Relaxed structures: Pb(111) on Ti-ended Ti2SnC(0001) (211 MAX structure)

The metal film is strained to fit the substrate, and the learned potential PET-MAD placed it. DFT then relaxed the substrate's upper half and the film's two nearest planes, with the rest of the film rigid.

The strained film alone (28 Pb atoms), relaxed in r2SCAN+rVV10:
28
Lattice="4.7342 8.1998 0 -9.4684 0 0 0 0 33.8099" pbc="T T F"
Pb -3.044 0.306 19.716
Pb 0.401 1.695 19.715
Pb -5.742 2.809 19.712
Pb -2.35 3.949 19.711
Pb 1.065 5.163 19.726
Pb -5.101 6.293 19.678
Pb -1.67 7.41 19.74
Pb -4.989 0.856 22.384
Pb -1.646 2.019 22.37
Pb 1.745 3.167 22.414
Pb -4.35 4.348 22.379
Pb -0.994 5.544 22.408
Pb 2.424 6.668 22.421
Pb -3.707 7.899 22.351
Pb -0.948 0.017 25.242
Pb -7.035 1.188 25.242
Pb -3.653 2.36 25.242
Pb -0.272 3.531 25.242
Pb -6.358 4.702 25.242
Pb -2.977 5.874 25.242
Pb 0.405 7.045 25.242
Pb -2.977 0.407 28.103
Pb 0.405 1.579 28.103
Pb -5.682 2.75 28.103
Pb -2.301 3.921 28.103
Pb 1.081 5.093 28.103
Pb -5.006 6.264 28.103
Pb -1.624 7.436 28.103

The substrate's slab alone (18 C, 18 Sn and 36 Ti atoms), relaxed in r2SCAN+rVV10:
72
Lattice="4.7342 8.1998 0 -9.4684 0 0 0 0 33.8099" pbc="T T F"
Sn -6.307 1.819 5.5
Sn -3.151 1.819 5.5
Sn 0.005 1.819 5.5
Sn -4.729 4.552 5.5
Sn -1.573 4.552 5.5
Sn 1.583 4.552 5.5
Sn -3.151 7.286 5.5
Sn 0.005 7.286 5.5
Sn 3.161 7.286 5.5
Ti -7.89 0.911 7.999
Ti -4.734 0.911 7.999
Ti -1.578 0.911 7.999
Ti -6.312 3.644 7.999
Ti -3.156 3.644 7.999
Ti 0 3.644 7.999
Ti -4.734 6.378 7.999
Ti -1.578 6.378 7.999
Ti 1.578 6.378 7.999
C -6.312 0 9.098
C -3.156 0 9.098
C 0 0 9.098
C -4.734 2.733 9.098
C -1.578 2.733 9.098
C 1.578 2.733 9.098
C -3.156 5.467 9.098
C 0 5.467 9.098
C 3.156 5.467 9.098
Ti -6.312 1.822 10.214
Ti -3.156 1.822 10.214
Ti 0 1.822 10.214
Ti -4.734 4.556 10.214
Ti -1.578 4.556 10.214
Ti 1.578 4.556 10.214
Ti -3.156 7.289 10.214
Ti 0 7.289 10.214
Ti 3.156 7.289 10.214
Sn -7.89 0.911 12.525
Sn -4.734 0.911 12.525
Sn -1.578 0.911 12.525
Sn -6.312 3.644 12.525
Sn -3.156 3.644 12.525
Sn 0 3.644 12.525
Sn -4.734 6.378 12.525
Sn -1.578 6.378 12.525
Sn 1.578 6.378 12.525
Ti -6.312 1.822 14.841
Ti -3.156 1.822 14.841
Ti 0 1.822 14.841
Ti -4.734 4.555 14.841
Ti -1.578 4.555 14.841
Ti 1.578 4.555 14.841
Ti -3.156 7.288 14.841
Ti 0 7.288 14.841
Ti 3.156 7.288 14.841
C -6.312 0 15.992
C -3.156 0 15.992
C 0 0 15.992
C -4.734 2.733 15.992
C -1.578 2.733 15.992
C 1.578 2.733 15.992
C -3.156 5.466 15.992
C 0 5.466 15.992
C 3.156 5.466 15.992
Ti -7.89 0.911 17.037
Ti -4.734 0.911 17.037
Ti -1.578 0.911 17.037
Ti -6.312 3.644 17.037
Ti -3.156 3.644 17.037
Ti 0 3.644 17.037
Ti -4.734 6.378 17.037
Ti -1.578 6.378 17.037
Ti 1.578 6.378 17.037

The strained film alone (28 Pb atoms), relaxed in r2SCAN+rVV10:
28
Lattice="4.7342 8.1998 0 -9.4684 0 0 0 0 33.8099" pbc="T T F"
Pb -3.067 0.627 19.486
Pb 0.315 1.799 19.486
Pb -5.772 2.97 19.486
Pb -2.391 4.142 19.487
Pb 0.991 5.313 19.486
Pb -5.096 6.484 19.486
Pb -1.714 7.656 19.487
Pb -5.1 1.014 22.162
Pb -1.718 2.185 22.162
Pb 1.663 3.356 22.162
Pb -4.424 4.528 22.162
Pb -1.042 5.699 22.162
Pb 2.339 6.871 22.162
Pb -3.747 8.042 22.162
Pb -1.043 0.232 25.026
Pb -7.129 1.404 25.026
Pb -3.748 2.575 25.026
Pb -0.366 3.746 25.026
Pb -6.453 4.918 25.026
Pb -3.072 6.089 25.026
Pb 0.31 7.261 25.026
Pb -3.072 0.623 27.886
Pb 0.31 1.794 27.886
Pb -5.777 2.966 27.886
Pb -2.395 4.137 27.886
Pb 0.986 5.308 27.886
Pb -5.101 6.48 27.886
Pb -1.719 7.651 27.886
